Relaxed crystal structures

La3ZrO (Pm-3m), relaxed in r2SCAN+rVV10:
{"group": "Pm-3m", "cell": {"a": 5.068}, "sites": [["La", "3c", 0, 0.5, 0.5], ["Zr", "1a", 0, 0, 0], ["O", "1b", 0.5, 0.5, 0.5]]}

Zr3AlO (Cmcm), relaxed in r2SCAN+rVV10:
{"group": "Cmcm", "cell": {"a": 3.383, "b": 11.39, "c": 8.895}, "sites": [["Zr", "4c", 0, 0.0463, 0.25], ["Zr", "8f", 0, 0.3675, 0.0459], ["Al", "4c", 0, 0.7449, 0.25], ["O", "4a", 0, 0, 0]]}

Ti3ON (R3c), relaxed in r2SCAN+rVV10:
{"group": "R3c", "cell": {"a": 5.151, "c": 14.414}, "sites": [["Ti", "18b", 0.003, 0.329, 0], ["O", "6a", 0, 0, 0.0903], ["N", "6a", 0, 0, 0.4115]]}

Ti3ON (Imm2), relaxed in r2SCAN+rVV10:
{"group": "Imm2", "cell": {"a": 2.948, "b": 4.195, "c": 8.989}, "sites": [["Ti", "2a", 0, 0, 0], ["Ti", "2a", 0, 0, 0.3393], ["Ti", "2a", 0, 0, 0.6832], ["N", "2b", 0, 0.5, 0.3413], ["O", "2b", 0, 0.5, 0.6701]]}

Zr3AlO (Pm-3m), relaxed in r2SCAN+rVV10:
{"group": "Pm-3m", "cell": {"a": 4.428}, "sites": [["Zr", "3c", 0, 0.5, 0.5], ["Al", "1a", 0, 0, 0], ["O", "1b", 0.5, 0.5, 0.5]]}
